Relaxed surfaces of Sc2SeB2 (P-6m2)

Miller indices refer to the conventional cell with roughly a = 3.3 Å, c = 7.3 Å. A slab's termination, or an adsorbate's site, needn't be the most stable one. Unless it was free, the lattice is the bulk crystal's, which may come from another functional.

A (0001) slab (8 B, 8 Sc and 4 Se atoms), relaxed in r2SCAN:
20
Lattice="3.3338 0 0 0 5.7742 0 0 0 29.1399" pbc="T T F"
Se 1.667 4.84 7.519
Sc 1.667 2.972 9.347
Sc 0 5.7 9.329
B 0 1.915 10.893
B 0 3.847 11.043
B 1.667 4.81 11.044
B 1.667 0.954 11.057
Sc 1.667 2.881 12.682
Sc 0 5.769 12.702
Se 0 1.919 14.558
Se 1.667 4.806 14.582
Sc 1.667 2.882 16.438
Sc 0 5.768 16.458
B 1.667 0.96 18.097
B 0 1.923 18.096
B 0 3.841 18.083
B 1.667 4.802 18.246
Sc 0 0.085 19.793
Sc 1.667 2.813 19.81
Se 0 1.953 21.621

A (0001) slab (4 B, 4 Sc and 2 Se atoms), relaxed in r2SCAN with the first 5 atoms held:
10
Lattice="3.3338 0 0 -1.6669 2.8871 0 0 0 27.2584" pbc="T T F"
B 1.667 0.962 11.01
B 0 1.925 11.01
Sc 0 0 12.689
Se 0 1.925 14.57
Sc 0 0 16.451
Se 0 1.925 7.45
Sc 0 0 9.188
B 1.667 0.962 18.094
B 0 1.925 18.16
Sc 0 0 19.799

A (10-12) slab (12 B, 12 Sc and 6 Se atoms), relaxed in r2SCAN with the first 10 atoms held:
30
Lattice="3.3338 0 0 0 9.1671 0 0 0 26.8594" pbc="T T F"
B 0 0.34 11.935
Se 1.667 4.924 11.935
Sc 1.667 2.25 12.245
Sc 0 6.991 12.372
B 1.667 8.901 12.682
Se 0 3.105 14.177
B 1.667 7.689 14.177
Sc 0 0.432 14.487
Sc 1.667 5.173 14.615
B 0 7.083 14.925
Se 1.667 8.757 7.197
Sc 1.667 5.743 7.695
B 0 3.969 7.779
Sc 0 1.478 7.885
B 1.667 3.379 8.365
Se 0 6.75 9.584
B 1.667 2.146 9.743
Sc 0 4.047 10.108
Sc 1.667 8.814 10.051
B 0 1.514 10.463
B 0 5.913 16.404
Se 1.667 1.202 16.501
Sc 0 3.329 16.744
Sc 1.667 7.751 16.845
B 1.667 5.258 17.1
B 1.667 4.043 18.536
Sc 0 5.834 18.867
B 0 3.381 19.032
Sc 1.667 1.625 19.133
Se 0 8.471 19.118

A (10-11) slab (12 B, 12 Sc and 6 Se atoms), relaxed in r2SCAN with the first 12 atoms held:
30
Lattice="3.3338 0 0 1.6669 7.683 0 0 0 29.8764" pbc="T T F"
Se 3.334 5.152 11.724
Sc 3.334 2.685 12.801
B 1.667 0.768 13.062
B 3.334 0.406 13.954
Sc 3.334 6.172 14.215
Se 1.667 4.067 14.4
Sc 1.667 1.6 15.477
B 1.667 7.366 15.738
B 3.334 7.004 16.629
Sc 1.667 5.087 16.891
Se 3.334 2.982 17.075
Sc 3.334 0.515 18.152
Sc 3.334 4.309 7.423
B 1.667 2.801 8.077
Se 1.667 6.214 8.431
Sc 1.667 0.606 8.944
B 3.334 2.483 8.853
Sc 1.667 3.737 10.199
B 3.334 1.753 10.473
B 1.667 1.422 11.344
Sc 1.667 7.244 11.583
B 3.334 6.298 18.39
B 1.667 5.945 19.28
Sc 3.334 3.976 19.472
Se 1.667 1.814 19.826
B 1.667 5.155 20.97
Sc 3.334 7.123 21.159
B 3.334 4.672 21.636
Sc 1.667 2.965 22.245
Se 3.334 0.854 22.82

A (11-23) slab (32 B, 32 Sc and 16 Se atoms), relaxed in r2SCAN:
80
Lattice="5.7742 0 0 0 17.4011 0 0 0 25.8125" pbc="T T F"
Se 4.914 7.262 7.683
Se 1.888 15.57 7.662
B 2.124 2.658 7.878
B 3.714 2.661 7.894
Sc 2.893 0.51 7.975
Sc 5.705 9.649 8.019
Sc 0.073 4.17 8.316
Sc 2.851 12.906 8.452
B 0.971 1.935 8.948
B 4.862 1.864 8.888
B 1.954 10.632 9.045
B 3.77 10.736 9.121
Sc 2.927 8.394 9.229
Se 4.811 14.53 9.195
Se 1.949 5.943 9.256
Sc 0.077 16.993 9.251
Sc 5.709 12.046 9.847
Sc 2.896 3.41 9.913
B 1.917 0.941 10.254
B 3.885 0.953 10.272
B 0.96 9.732 10.289
B 4.773 9.73 10.284
Sc 5.771 7.423 10.478
Sc 2.896 16.066 10.509
Se 4.878 4.917 10.72
Se 1.903 13.595 10.771
Sc 0.014 2.348 11.156
Sc 2.854 11.068 11.259
B 0.955 0.013 11.59
B 4.809 0.006 11.57
B 1.892 8.739 11.585
B 3.84 8.731 11.582
Sc 2.866 6.436 11.873
Sc 5.74 15.117 11.887
Se 4.784 12.625 12.203
Se 1.915 3.933 12.257
Sc 2.875 1.378 12.542
Sc 5.744 10.094 12.57
B 0.949 7.784 12.902
B 4.794 7.785 12.907
B 1.907 16.479 12.906
B 3.836 16.48 12.911
Sc 2.856 14.17 13.243
Sc 5.762 5.485 13.271
Se 4.803 2.93 13.555
Se 1.897 11.639 13.609
Sc 5.753 0.426 13.939
Sc 2.853 9.147 13.926
B 3.843 6.849 14.222
B 1.922 6.856 14.242
B 0.953 15.533 14.231
B 4.779 15.525 14.228
Sc 5.741 13.195 14.554
Sc 2.902 4.515 14.657
Se 4.79 10.669 15.041
Se 1.991 1.945 15.093
Sc 0.009 8.198 15.303
Sc 2.884 16.841 15.334
B 0.997 5.91 15.54
B 1.886 14.533 15.529
B 3.847 14.532 15.523
B 4.805 5.922 15.558
Sc 0.009 3.453 15.9
Sc 2.822 12.218 15.965
Se 4.836 0.92 16.556
Sc 2.964 7.27 16.562
Se 1.924 9.734 16.618
Sc 0.04 15.87 16.584
B 0.883 13.528 16.692
B 4.841 13.632 16.767
B 3.858 4.928 16.864
B 1.975 4.999 16.924
Sc 5.739 11.358 17.361
Sc 2.961 2.693 17.496
Sc 0.006 6.353 17.837
Sc 2.818 14.615 17.793
B 0.827 4.202 17.918
B 5.011 4.205 17.935
Se 2.027 17.002 18.129
Se 4.775 8.694 18.151

A (0001) slab (16 B, 16 Sc and 8 Se atoms), relaxed in r2SCAN:
40
Lattice="5.7742 0 0 0 6.6675 0 0 0 29.1399" pbc="T T F"
Se 0.973 1.676 7.504
Se 4.605 5.009 7.525
Sc 5.682 0.023 9.28
Sc 5.681 3.328 9.28
Sc 2.752 1.676 9.361
Sc 2.805 5.009 9.373
B 1.822 0.011 10.933
B 4.713 1.675 10.903
B 1.821 3.34 10.934
B 3.757 3.354 11.032
B 0.843 5.009 11.004
B 4.711 5.009 11.035
B 3.757 6.665 11.03
B 0.863 1.675 11.1
Sc 5.674 0.007 12.68
Sc 2.788 1.676 12.665
Sc 5.676 3.345 12.683
Sc 2.785 5.008 12.673
Se 1.826 0.006 14.541
Se 4.709 1.674 14.55
Se 1.822 3.344 14.557
Se 4.713 5.012 14.566
Sc 5.672 0.01 16.435
Sc 2.789 1.673 16.424
Sc 5.675 3.342 16.442
Sc 2.787 5.011 16.427
B 3.75 3.342 18.007
B 1.824 0.009 18.072
B 3.73 0.009 18.104
B 0.87 1.664 18.075
B 0.87 5.02 18.077
B 4.708 1.677 18.173
B 1.826 3.343 18.204
B 4.709 5.006 18.174
Sc 5.692 0.009 19.734
Sc 5.639 3.341 19.746
Sc 2.794 1.69 19.827
Sc 2.795 4.995 19.827
Se 1.718 0.009 21.582
Se 3.86 3.342 21.604
